Relaxed structures: I41/a AgTcO4(112) on C2/c YNbO4(22-1)

1 cell of AgTcO4(112) on 1 of YNbO4(22-1), with [11-1] along [1-10]; the film is strained by +3.0% and −4.8% in the plane and +1.1% along its normal. The learned potential PET-MAD placed the film on the substrate, for up to three pairs of terminations. DFT then relaxed up to 6 Å on each side of the interface, with the rest of the substrate held and the rest of the film rigid, and the same atoms of each slab alone.

The interface (16 Ag, 14 Nb, 120 O, 16 Tc and 14 Y atoms), relaxed in r2SCAN+rVV10:
180
Lattice="6.4999 0 0 -0.1691 7.5968 0 0 0 60.48" pbc="T T F"
O 3.989 3.927 6.968
O 2.466 6.428 7.992
O 0.163 4.355 8.055
O 0.071 0.144 8.202
Nb 4.337 4.06 8.648
Nb 0.787 6.062 8.624
Y 4.322 0.162 8.831
Y 0.876 2.304 8.854
O 5.126 2.324 9.12
O 2.622 3.668 9.407
O 4.904 5.824 9.389
O 2.354 0.766 9.903
O 0.952 5.784 10.464
O 4.805 0.519 11.022
O 0.576 2.643 10.981
O 4.573 3.992 11.353
Nb 5.344 2.293 11.602
Y 2.246 4.196 11.635
Nb 2.493 0.388 11.748
Y 5.515 6.057 11.714
O 3.135 6.287 12.116
O 3.085 2.112 12.329
O 0.779 0.105 12.371
O 0.334 4.563 12.928
O 5.573 2.011 13.404
O 5.123 6.497 13.947
O 2.813 4.435 13.986
O 2.766 0.304 14.202
Nb 3.394 6.184 14.538
Y 0.402 0.489 14.622
Y 3.682 2.39 14.668
Nb 0.52 4.292 14.753
O 1.318 2.574 15.089
O 5.291 3.978 15.343
O 1.102 6.04 15.305
O 5.011 0.867 15.886
O 3.581 5.912 16.362
O 0.99 0.739 16.944
O 3.3 2.801 16.905
O 0.774 4.205 17.16
Nb 1.571 2.487 17.496
Y 4.91 4.389 17.58
Y 1.69 6.29 17.626
Nb 5.197 0.596 17.711
O 5.825 6.475 18.047
O 3.468 0.281 18.301
O 5.779 2.344 18.262
O 3.019 4.768 18.844
O 1.758 2.216 19.32
O 5.498 4.64 19.902
O 1.308 6.702 19.863
O 5.451 0.508 20.118
Y 3.087 0.693 20.538
Nb 6.079 6.388 20.454
Y 6.366 2.594 20.584
Nb 3.205 4.496 20.669
O 4.002 2.779 21.005
O 3.786 6.244 21.221
O 1.476 4.182 21.259
O 1.196 1.071 21.802
O 6.255 6.118 22.278
O 5.994 2.981 22.832
O 3.688 0.957 22.861
O 3.454 4.392 23.082
Nb 4.268 2.689 23.435
Y 1.097 4.597 23.495
Nb 1.384 0.787 23.62
Y 4.354 6.494 23.552
O 2.016 6.684 23.897
O 6.161 0.464 24.243
O 1.965 2.531 24.205
O 5.667 4.948 24.715
O 4.43 2.379 25.271
O 1.722 4.854 25.806
O 3.978 6.939 25.809
O 1.621 0.679 26.099
Y 5.816 0.829 26.449
Y 2.508 2.826 26.469
Nb 5.803 4.637 26.538
Nb 2.269 6.565 26.484
O 0.202 2.977 26.836
O 4.112 4.332 27.191
O -0.073 6.306 27.189
O 3.877 1.31 27.854
O 2.529 6.499 28.277
O 6.465 1.242 28.783
O 2.097 3.062 28.902
O 6.053 4.142 29.258
Tc 0.507 2.722 29.517
Ag 3.736 4.783 29.522
Tc 3.819 0.809 29.557
Ag 0.499 6.474 29.589
O 4.663 7.056 29.879
O 2.285 0.563 30.289
O 4.445 2.167 30.413
O 1.806 4.977 31.034
O 0.595 2.456 31.209
O 4.475 5.167 31.895
O 0.128 6.901 32.119
O 4.252 0.347 32.541
Ag 1.95 0.888 32.74
Ag 5.151 2.675 32.731
Tc 1.883 4.612 32.72
Tc 5.067 6.539 32.759
O 2.858 3.198 32.969
O 0.315 4.252 33.341
O 2.461 5.987 33.586
O -0.006 1.169 34.211
O 5.158 6.18 34.448
O 2.676 1.316 35.071
O 4.796 3.088 35.272
O 2.276 4.149 35.648
Tc 0.087 0.817 35.897
Tc 3.235 2.727 35.899
Ag -0.023 4.662 35.886
Ag 3.178 6.476 35.908
O 0.88 6.995 36.147
O 5.025 0.46 36.522
O 0.643 2.23 36.724
O 4.497 4.967 37.35
O 3.329 2.382 37.586
O 0.679 5.114 38.21
O 2.798 6.886 38.41
O 0.448 0.35 38.786
Ag 4.649 0.864 39.025
Ag 1.35 2.678 39.046
Tc 4.589 4.616 39.035
Tc 1.238 6.526 39.038
O 5.551 3.197 39.285
O 3.027 4.259 39.66
O 5.146 6.028 39.863
O 2.668 1.169 40.488
O 1.332 6.18 40.724
O 5.35 1.316 41.348
O 0.97 3.088 41.548
O 4.95 4.149 41.925
Tc 2.761 0.817 42.173
Tc 5.909 2.727 42.176
Ag 2.651 4.662 42.163
Ag 5.852 6.476 42.185
O 3.554 6.995 42.424
O 1.199 0.46 42.799
O 3.318 2.23 43.001
O 0.671 4.967 43.627
O 6.004 2.382 43.863
O 3.353 5.114 44.487
O 5.473 6.886 44.687
O 3.122 0.35 45.063
Ag 0.823 0.864 45.302
Ag 4.024 2.678 45.323
Tc 0.763 4.616 45.312
Tc 3.912 6.526 45.315
O 1.726 3.197 45.562
O 5.701 4.259 45.937
O 1.32 6.028 46.139
O 5.343 1.169 46.765
O 4.006 6.18 47.001
O 1.529 1.377 47.645
O 3.668 3.137 47.876
O 1.114 4.162 48.258
Tc 5.416 0.816 48.452
Tc 2.105 2.758 48.495
Ag 5.323 4.729 48.59
Ag 2.035 6.424 48.573
O 6.242 7.031 48.754
O 3.847 0.447 49.064
O 5.959 2.211 49.309
O 3.386 4.965 50.088
O 2.172 2.389 50.181
O 6.042 5.303 51.011
O 1.724 7.073 51.185
Ag 3.609 0.9 51.535
Ag 0.123 2.872 51.505
O 5.851 0.519 51.647
Tc 3.398 4.562 51.781
Tc 0.168 6.687 51.848
O 4.369 3.141 52.07
O 1.807 4.187 52.311
O 3.933 5.893 52.69
O 0.328 6.389 53.487

The strained slab of I41/a AgTcO4(112) alone (16 Ag, 64 O and 16 Tc atoms), relaxed in r2SCAN+rVV10:
96
Lattice="6.4999 0 0 -0.1691 7.5968 0 0 0 40.32" pbc="T T F"
O 3.7 0.951 7.298
O 0.074 1.46 8.082
O 2.213 3.148 8.473
O 6.15 4.201 8.704
Tc 3.861 0.658 8.941
Tc 0.62 2.781 8.999
Ag 0.433 6.437 9.241
O 4.681 6.83 9.154
Ag 3.897 4.476 9.264
O 2.301 0.275 9.598
O 4.479 2.046 9.781
O 1.841 4.958 10.588
O 0.633 2.37 10.691
O 4.555 5.134 11.456
O 0.163 6.902 11.704
O 4.265 0.315 12.009
Ag 1.978 0.907 12.222
Ag 5.202 2.62 12.184
Tc 1.917 4.583 12.274
Tc 5.093 6.531 12.315
O 2.91 3.178 12.499
O 0.353 4.213 12.892
O 2.507 5.957 13.129
O 0.007 1.172 13.767
O 5.17 6.183 14.003
O 2.689 1.319 14.627
O 4.808 3.091 14.827
O 2.288 4.152 15.204
Ag -0.011 4.665 15.442
Tc 0.099 0.821 15.452
Tc 3.248 2.73 15.455
Ag 3.19 6.479 15.463
O 0.892 6.998 15.703
O 5.037 0.463 16.078
O 0.656 2.233 16.28
O 4.509 4.97 16.905
O 3.342 2.385 17.142
O 0.691 5.117 17.765
O 2.811 6.89 17.966
O 0.46 0.354 18.342
Ag 4.661 0.867 18.58
Ag 1.362 2.681 18.602
Tc 4.602 4.619 18.591
Tc 1.25 6.529 18.593
O 5.564 3.2 18.841
O 3.04 4.262 19.216
O 5.158 6.031 19.418
O 2.681 1.172 20.044
O 1.344 6.183 20.28
O 5.363 1.319 20.904
O 0.983 3.091 21.104
O 4.963 4.152 21.481
Tc 2.773 0.821 21.729
Tc 5.922 2.73 21.732
Ag 2.663 4.665 21.719
Ag 5.864 6.479 21.74
O 3.566 6.998 21.98
O 1.211 0.463 22.355
O 3.33 2.233 22.557
O 0.684 4.97 23.182
O 6.016 2.385 23.419
O 3.365 5.117 24.042
O 5.485 6.89 24.243
O 3.134 0.354 24.619
Ag 0.835 0.867 24.857
Ag 4.036 2.681 24.879
Tc 0.776 4.619 24.867
Tc 3.924 6.529 24.87
O 1.738 3.2 25.118
O 5.714 4.262 25.493
O 1.333 6.031 25.695
O 5.355 1.172 26.321
O 4.019 6.183 26.557
O 1.541 1.38 27.201
O 3.68 3.14 27.432
O 1.126 4.165 27.814
Tc 5.428 0.819 28.007
Tc 2.118 2.761 28.051
Ag 5.335 4.732 28.146
Ag 2.048 6.427 28.129
O 6.254 7.035 28.31
O 3.859 0.45 28.619
O 5.971 2.214 28.865
O 3.399 4.969 29.643
O 2.185 2.392 29.737
O 6.055 5.307 30.567
O 1.736 7.076 30.74
Ag 3.621 0.903 31.091
Ag 0.135 2.875 31.061
O 5.864 0.522 31.203
Tc 3.41 4.565 31.336
Tc 0.18 6.69 31.403
O 4.381 3.144 31.626
O 1.82 4.19 31.866
O 3.945 5.896 32.245
O 0.34 6.392 33.043
